Relaxed crystal structures

Ag3Al5 (Cm), relaxed in r2SCAN+rVV10:
{"group": "Cm", "cell": {"a": 17.987, "b": 2.896, "c": 4.988, "beta": 95.24}, "sites": [["Ag", "2a", 0, 0, 0], ["Ag", "2a", 0.1311, 0, 0.3799], ["Ag", "2a", 0.4972, 0, 0.502], ["Al", "2a", 0.2516, 0, 0.7537], ["Al", "2a", 0.3766, 0, 0.1261], ["Al", "2a", 0.6239, 0, 0.8731], ["Al", "2a", 0.7518, 0, 0.2478], ["Al", "2a", 0.8755, 0, 0.6257]]}

CaPtCu (Imma), relaxed in r2SCAN+rVV10:
{"group": "Imma", "cell": {"a": 5.055, "b": 5.549, "c": 7.371}, "sites": [["Ca", "4e", 0, 0.25, 0.6245], ["Pt", "4a", 0, 0, 0], ["Cu", "4c", 0.25, 0.25, 0.25]]}

CaPtCu (Pnma), relaxed in r2SCAN+rVV10:
{"group": "Pnma", "cell": {"a": 7.024, "b": 4.286, "c": 7.38}, "sites": [["Ca", "4c", 0.0041, 0.25, 0.696], ["Pt", "4c", 0.2916, 0.25, 0.4034], ["Cu", "4c", 0.1713, 0.25, 0.0804]]}

CaPtZn (Pnma), relaxed in r2SCAN+rVV10:
{"group": "Pnma", "cell": {"a": 7.036, "b": 4.331, "c": 7.623}, "sites": [["Ca", "4c", 0.0113, 0.25, 0.6907], ["Pt", "4c", 0.2882, 0.25, 0.3967], ["Zn", "4c", 0.1626, 0.25, 0.0772]]}

CaPtZn (Imma), relaxed in r2SCAN+rVV10:
{"group": "Imma", "cell": {"a": 5.256, "b": 5.634, "c": 7.396}, "sites": [["Ca", "4e", 0, 0.25, 0.6299], ["Pt", "4a", 0, 0, 0], ["Zn", "4c", 0.25, 0.25, 0.25]]}

CaPtCu (Imma), relaxed in PBEsol:
{"group": "Imma", "cell": {"a": 5.064, "b": 5.511, "c": 7.356}, "sites": [["Ca", "4e", 0, 0.25, 0.6249], ["Pt", "4a", 0, 0, 0], ["Cu", "4c", 0.25, 0.25, 0.25]]}

Ca2PdZn2 (Immm), relaxed in r2SCAN+rVV10:
{"group": "Immm", "cell": {"a": 4.621, "b": 5.002, "c": 9.281}, "sites": [["Ca", "4i", 0, 0, 0.3107], ["Pd", "2b", 0, 0.5, 0.5], ["Zn", "4g", 0, 0.2501, 0]]}

Y2Zn5Si (Cmcm), relaxed in r2SCAN+rVV10:
{"group": "Cmcm", "cell": {"a": 4.226, "b": 15.602, "c": 8.661}, "sites": [["Y", "4a", 0, 0, 0], ["Y", "4c", 0, 0.2, 0.25], ["Zn", "4c", 0, 0.4005, 0.25], ["Zn", "8f", 0, 0.1872, 0.6068], ["Zn", "8f", 0, 0.3507, 0.5244], ["Si", "4c", 0, 0.5547, 0.25]]}

Y2Zn5Si (P21/m), relaxed in r2SCAN+rVV10:
{"group": "P2_1/m", "cell": {"a": 6.753, "b": 4.138, "c": 10.498, "beta": 81.46}, "sites": [["Y", "2e", 0.2538, 0.25, 0.3457], ["Y", "2e", 0.8254, 0.25, 0.1363], ["Zn", "2e", 0.3331, 0.25, 0.0571], ["Zn", "2e", 0.7713, 0.25, 0.447], ["Si", "2e", 0.8649, 0.25, 0.8482], ["Zn", "2e", 0.4391, 0.25, 0.5999], ["Zn", "2e", 0.5046, 0.25, 0.8309], ["Zn", "2e", 0.0629, 0.25, 0.6365]]}
